Relaxed point defects in ZnMg4O5 (I4/m)

Each is one defect in a periodic cell, named by the atoms that it adds and removes. Nearby atoms may have rearranged, and its site needn't be the most stable one. Unless it was free, the lattice is the bulk crystal's, which may come from another functional.

One Zn vacancy (Mg96O120Zn23, charge -2), relaxed in r2SCAN:
239
Lattice="0 13.3416 0 -13.3416 0 0 -6.6708 6.6708 12.645" pbc="T T T"
Zn -6.671 -0.001 0
O -11.198 0.725 0
O -4.661 0.691 0
Mg -9.318 1.339 0
Mg -2.575 1.283 0
O -7.35 2.04 0
O -0.725 2.143 0
Mg -12.058 2.575 0
Mg -5.325 2.652 0
O -3.359 3.349 0
O -9.993 3.358 0
Mg -8.006 4.016 0
Mg -1.34 4.023 0
O -5.99 4.644 0
O -12.651 4.661 0
Mg -10.689 5.324 0
Mg -4.017 5.336 0
O -8.698 5.989 0
O -2.041 5.991 0
Zn -6.671 6.67 0
Zn 0 6.67 0
O -11.3 7.35 0
O -4.644 7.352 0
Mg -9.325 8.005 0
Mg -2.652 8.017 0
O -7.352 8.697 0
O -0.691 8.68 0
Mg -12.002 9.317 0
Mg -5.336 9.324 0
O -9.983 9.992 -0.001
O -3.349 9.983 0
Mg -8.017 10.689 0
Mg -1.284 10.766 0
O -12.617 11.197 0
O -5.991 11.3 0
Mg -4.023 12.002 0
Mg -10.767 12.057 0
O -8.681 12.65 0
O -2.144 12.616 0
Mg -14.002 1.942 2.041
Mg -12.682 11.398 2.041
Mg -1.944 12.681 2.041
Mg -11.398 14.001 2.041
O -9.302 1.311 2.121
O -2.655 1.303 2.111
Mg -7.347 2.002 2.108
O -12.038 2.655 2.111
O -5.367 2.651 2.112
Zn -10.022 3.31 2.094
Zn -3.311 3.319 2.095
O -7.97 4.024 2.111
O -1.312 4.04 2.121
Mg -12.668 4.658 2.099
Mg -5.987 4.667 2.108
O -10.69 5.366 2.112
O -4.025 5.371 2.111
Mg -8.674 5.986 2.109
Mg -2.002 5.995 2.108
O -13.342 6.67 2.113
O -6.671 6.67 2.112
Mg -11.34 7.346 2.109
Mg -4.668 7.354 2.109
O -9.316 7.969 2.111
O -2.652 7.975 2.112
Mg -14.016 8.683 2.098
Mg -7.355 8.673 2.109
O -12.029 9.301 2.121
O -5.372 9.316 2.111
Zn -10.029 10.021 2.093
Zn -3.321 10.03 2.094
O -7.975 10.69 2.112
O -1.304 10.686 2.111
Mg -5.995 11.339 2.109
O -10.686 12.037 2.111
O -4.04 12.029 2.121
Mg -8.684 12.667 2.098
O -6.671 13.341 2.113
Mg -4.659 14.015 2.099
O -13.342 13.341 2.227
Mg -12.015 2.642 4.204
Mg -5.332 2.653 4.212
O -10.006 3.339 4.218
O -3.34 3.335 4.218
Mg -14.675 4.009 4.205
Mg -8.008 4.013 4.214
O -12.655 4.641 4.217
O -5.985 4.639 4.218
Mg -10.688 5.331 4.212
Mg -4.013 5.333 4.214
O -15.376 5.988 4.22
O -8.701 5.985 4.218
Zn -13.342 6.671 4.209
Zn -6.67 6.669 4.222
O -11.308 7.353 4.22
O -4.64 7.356 4.218
Mg -9.328 8.007 4.214
Mg -2.654 8.01 4.212
O -14.029 8.7 4.217
O -7.356 8.701 4.218
Mg -12.008 9.332 4.205
Mg -5.334 9.328 4.214
O -10.002 10.005 4.217
O -3.336 10.001 4.218
Mg -14.668 10.699 4.204
Mg -8.01 10.687 4.213
O -12.649 11.288 4.229
O -5.989 11.307 4.22
Mg -10.699 12.014 4.204
Mg -4.009 12.007 4.206
O -15.395 12.648 4.23
O -8.7 12.654 4.217
Zn -13.342 13.342 4.206
Zn -6.672 13.342 4.209
O -11.289 14.034 4.229
O -4.642 14.028 4.217
Mg -9.333 14.675 4.206
Mg -2.643 14.667 4.204
O -14.035 15.394 4.229
O -7.354 15.375 4.22
Zn -10.006 3.335 6.323
Zn -3.335 3.335 6.323
O -14.646 4.025 6.326
O -7.975 4.019 6.319
Mg -12.663 4.668 6.321
Mg -5.99 4.666 6.33
O -10.696 5.365 6.319
O -4.02 5.366 6.319
Mg -15.343 5.992 6.325
Mg -8.675 5.99 6.33
O -13.342 6.67 6.323
O -6.671 6.67 6.326
Mg -11.34 7.349 6.324
Mg -4.667 7.351 6.329
O -15.987 7.975 6.319
O -9.322 7.974 6.319
Mg -14.02 8.672 6.321
Mg -7.352 8.674 6.329
O -12.037 9.316 6.325
O -5.367 9.321 6.319
Zn -10.006 10.005 6.323
Zn -3.336 10.005 6.323
O -14.645 10.69 6.326
O -7.976 10.696 6.32
Mg -12.661 11.337 6.315
Mg -5.992 11.339 6.324
O -10.691 12.037 6.326
O -4.026 12.036 6.326
Mg -15.346 12.66 6.316
Mg -8.673 12.663 6.321
O -13.342 13.341 6.319
O -6.671 13.341 6.323
Mg -11.338 14.022 6.315
Mg -4.669 14.019 6.32
O -15.993 14.645 6.326
O -9.316 14.646 6.326
Mg -14.023 15.345 6.315
Mg -7.35 15.343 6.324
O -12.038 15.992 6.326
O -5.366 15.986 6.319
O -12.659 4.636 8.426
O -5.978 4.617 8.416
Mg -17.37 5.344 8.441
Mg -10.68 5.337 8.439
O -15.37 5.983 8.428
O -8.724 5.977 8.416
Zn -13.34 6.669 8.436
Zn -6.67 6.67 8.439
O -11.312 7.357 8.429
O -4.617 7.363 8.415
Mg -16.003 8.004 8.439
Mg -9.313 7.997 8.441
O -14.024 8.704 8.425
O -7.364 8.723 8.415
Mg -12.002 9.324 8.432
Mg -5.345 9.313 8.441
O -16.676 10.01 8.427
O -10.011 10.006 8.428
Mg -14.678 10.684 8.431
Mg -8.005 10.679 8.44
O -12.656 11.311 8.427
O -5.984 11.312 8.428
Mg -17.359 12.002 8.433
Mg -10.684 12.005 8.431
O -15.373 12.656 8.427
O -8.705 12.659 8.425
Zn -13.343 13.342 8.424
Zn -6.67 13.34 8.436
O -11.311 14.026 8.427
O -4.637 14.023 8.425
Mg -16 14.678 8.431
Mg -9.325 14.681 8.433
O -14.027 15.372 8.427
O -7.358 15.37 8.428
Mg -12.005 15.999 8.431
Mg -5.338 16.003 8.44
O -16.672 16.676 8.427
O -10.007 16.672 8.428
Mg -14.681 17.358 8.433
Mg -7.997 17.369 8.441
O -6.671 6.67 10.418
Mg -15.354 5.996 10.547
O -13.342 6.67 10.532
Mg -11.329 7.344 10.547
O -15.972 7.982 10.524
O -9.326 7.974 10.535
Mg -14.017 8.672 10.536
O -18.708 9.326 10.534
O -12.038 9.322 10.533
O -14.641 10.695 10.534
O -7.983 10.71 10.524
Mg -12.658 11.338 10.536
Mg -5.997 11.328 10.547
O -17.361 12.037 10.533
O -10.696 12.042 10.535
Mg -15.344 12.657 10.536
Mg -8.673 12.665 10.536
O -13.342 13.341 10.533
O -6.671 13.341 10.532
Mg -18.01 14.017 10.537
Mg -11.338 14.025 10.537
O -15.988 14.64 10.534
O -9.322 14.645 10.533
Mg -14.025 15.344 10.537
Mg -7.345 15.353 10.547
O -18.701 15.972 10.524
O -12.042 15.987 10.534
O -14.646 17.361 10.533
O -7.975 17.357 10.535
Mg -12.665 18.01 10.537
O -17.357 18.708 10.534
O -10.711 18.7 10.524
Mg -8.614 6.011 10.604
Mg -18.069 7.33 10.604
Mg -7.331 8.614 10.604
Zn -16.691 9.982 10.551
Zn -9.984 9.991 10.552
Zn -16.701 16.692 10.55
Zn -9.991 16.701 10.551
Mg -6.011 18.069 10.604

One Mg vacancy (Mg95O120Zn24, charge -2), relaxed in r2SCAN:
239
Lattice="0 13.3416 0 -13.3416 0 0 -6.6708 6.6708 12.645" pbc="T T T"
Zn -6.694 0.017 -0.001
Zn -13.268 0.154 -0.001
O -11.265 0.55 0
O -4.648 0.68 0.001
Mg -2.678 1.321 0.001
Mg -9.403 1.379 0.001
O -7.339 2.025 0
O -0.82 1.99 0.001
Mg -5.339 2.656 0.001
O -3.359 3.339 0.001
O -9.865 3.39 0
Mg -7.982 4.026 0.001
Mg -1.26 3.981 0.001
O -5.979 4.646 0.001
O -12.707 4.791 0.001
Mg -10.717 5.271 0
Mg -4.006 5.329 0.001
O -8.688 6.01 0
O -2.058 5.991 0.001
Zn -6.678 6.674 0
Zn -0.002 6.682 0
O -11.296 7.382 0
O -4.646 7.36 0.001
Mg -9.332 8 0
Mg -2.656 8.001 0.001
O -7.354 8.71 0
O -0.69 8.7 0.001
Mg -12.006 9.327 0.001
Mg -5.335 9.328 0.001
O -9.996 10.006 0
O -3.335 10.001 0.001
Mg -8.001 10.688 0
Mg -1.319 10.708 0.001
O -12.657 11.287 0.001
O -5.98 11.308 0.001
Mg -10.682 11.988 0.001
Mg -4.014 12.006 0.001
O -8.681 12.645 0
O -2.048 12.641 0.001
Mg -13.965 2.022 2.046
Zn -10.116 3.303 2.014
Mg -12.644 4.611 2.048
Mg -11.359 14.077 2.044
O -9.322 1.303 2.109
O -2.666 1.3 2.124
Mg -7.369 2.017 2.099
O -5.368 2.649 2.112
Zn -3.315 3.322 2.095
O -7.956 4.031 2.119
O -1.304 4.02 2.11
Mg -5.989 4.669 2.111
O -10.693 5.372 2.109
O -4.022 5.368 2.113
Mg -8.681 5.975 2.1
Mg -1.991 5.986 2.098
O -13.351 6.688 2.135
O -6.668 6.677 2.113
Mg -11.349 7.34 2.098
Mg -4.668 7.35 2.108
O -9.319 7.977 2.114
O -2.653 7.978 2.111
Mg -14.019 8.674 2.112
Mg -7.354 8.672 2.109
O -12.038 9.321 2.114
O -5.367 9.322 2.111
Zn -10.013 10.008 2.112
Zn -3.327 10.013 2.108
O -7.971 10.691 2.112
O -1.304 10.693 2.112
Mg -5.994 11.345 2.108
Mg -12.657 11.357 2.093
O -10.683 12.021 2.125
O -4.025 12.035 2.112
Mg -8.684 12.669 2.099
Mg -1.99 12.677 2.093
O -13.341 13.343 2.113
O -6.672 13.344 2.115
Mg -4.675 14.023 2.112
O -12.037 2.655 2.254
Mg -12.006 2.657 4.239
Mg -5.338 2.657 4.212
O -9.997 3.341 4.236
O -3.337 3.336 4.217
Mg -14.664 4.01 4.207
Mg -8.019 4.012 4.199
O -5.983 4.64 4.221
O -12.662 4.653 4.237
Mg -10.691 5.324 4.203
Mg -4.011 5.333 4.211
O -15.378 5.983 4.217
O -8.704 5.989 4.218
Zn -13.333 6.656 4.203
Zn -6.677 6.667 4.212
O -11.305 7.36 4.218
O -4.639 7.358 4.216
Mg -9.33 8.003 4.213
Mg -2.651 8.004 4.215
O -14.029 8.709 4.222
O -7.358 8.705 4.216
Mg -12.007 9.328 4.214
Mg -5.335 9.328 4.216
O -10.005 10.006 4.226
O -3.335 10.007 4.22
Mg -14.671 10.694 4.215
Mg -8.008 10.69 4.214
O -12.657 11.311 4.218
O -5.985 11.311 4.216
Mg -10.69 12.017 4.209
Mg -4.012 12.011 4.216
O -15.373 12.655 4.216
O -8.702 12.658 4.218
Zn -13.33 13.365 4.201
Zn -6.682 13.352 4.209
O -11.306 14.015 4.238
O -4.642 14.028 4.221
Mg -9.342 14.687 4.204
Mg -2.648 14.677 4.207
O -14.04 15.371 4.236
O -7.358 15.374 4.217
Zn -10.002 3.341 6.313
Zn -3.336 3.337 6.316
O -14.647 4.024 6.328
O -7.97 4.025 6.323
Mg -12.664 4.676 6.325
Mg -5.993 4.672 6.324
O -10.692 5.372 6.327
O -4.021 5.365 6.319
Mg -15.343 5.992 6.322
Mg -8.671 5.992 6.324
O -13.344 6.676 6.326
O -6.672 6.671 6.318
Mg -4.669 7.347 6.321
Mg -11.341 7.351 6.321
O -15.989 7.972 6.319
O -9.323 7.973 6.322
Mg -14.022 8.674 6.324
Mg -7.354 8.672 6.323
O -12.038 9.321 6.325
O -5.369 9.32 6.313
Zn -16.669 10.007 6.334
Zn -10.003 10.005 6.332
O -14.64 10.696 6.323
O -7.975 10.694 6.319
Mg -12.662 11.343 6.322
Mg -5.992 11.347 6.322
O -10.69 12.035 6.328
O -4.02 12.042 6.319
Mg -15.342 12.663 6.322
Mg -8.671 12.664 6.324
O -13.342 13.341 6.329
O -6.673 13.347 6.32
Mg -11.339 14.018 6.326
Mg -4.671 14.021 6.325
O -15.995 14.645 6.325
O -9.32 14.644 6.327
Mg -14.026 15.342 6.324
Mg -7.353 15.345 6.322
O -12.041 15.991 6.334
O -5.369 15.992 6.322
O -12.656 4.64 8.429
O -5.986 4.64 8.429
Mg -17.361 5.346 8.437
Mg -10.684 5.34 8.431
O -15.373 5.987 8.428
O -8.702 5.985 8.43
Zn -13.353 6.681 8.433
Zn -6.658 6.695 8.445
O -4.635 7.344 8.408
O -11.313 7.357 8.426
Mg -16.012 8.016 8.442
Mg -9.319 8.007 8.441
O -14.029 8.703 8.429
O -7.368 8.7 8.41
Mg -12.008 9.328 8.434
Mg -5.335 9.329 8.408
O -16.666 10.011 8.411
O -10.007 10.007 8.431
Mg -14.689 10.683 8.447
Mg -7.994 10.681 8.44
O -12.652 11.311 8.426
O -5.99 11.323 8.41
Mg -17.361 11.994 8.443
Mg -10.681 12.004 8.435
O -15.374 12.66 8.429
O -8.707 12.654 8.429
Zn -13.346 13.336 8.434
Zn -6.662 13.327 8.445
O -11.309 14.028 8.431
O -4.635 14.03 8.428
Mg -16.001 14.674 8.432
Mg -9.322 14.675 8.431
O -14.028 15.375 8.43
O -7.358 15.38 8.424
Mg -12.006 15.998 8.43
Mg -5.338 15.998 8.432
O -16.677 16.676 8.42
O -10.006 16.679 8.427
Mg -14.679 17.36 8.432
Mg -8.001 17.365 8.432
O -18.705 9.325 10.392
Mg -15.354 5.998 10.546
O -13.343 6.673 10.53
O -6.67 6.673 10.533
Mg -11.345 7.352 10.535
O -15.992 7.973 10.538
O -9.337 7.97 10.524
Mg -14.039 8.688 10.547
O -12.038 9.32 10.534
O -14.625 10.702 10.527
O -7.975 10.691 10.537
Mg -12.659 11.339 10.535
O -17.363 12.042 10.537
O -10.693 12.038 10.534
Mg -15.351 12.646 10.546
Mg -8.661 12.656 10.548
O -13.338 13.348 10.533
O -6.68 13.359 10.511
Mg -18.019 14.01 10.548
Mg -11.338 14.02 10.538
O -15.99 14.648 10.532
O -9.323 14.649 10.536
Mg -14.024 15.342 10.537
Mg -7.348 15.344 10.535
O -18.709 15.991 10.532
O -12.037 15.993 10.535
Zn -16.685 16.679 10.532
Zn -9.997 16.683 10.54
O -14.642 17.362 10.534
O -7.975 17.364 10.535
Mg -12.665 18.015 10.538
O -17.354 18.692 10.521
O -10.695 18.706 10.534
Mg -8.661 6.006 10.553
Mg -18.029 7.406 10.602
Mg -7.294 8.693 10.6
Zn -16.782 9.969 10.632
Zn -9.986 9.993 10.554
Mg -5.972 11.282 10.599
Mg -5.986 18.028 10.553
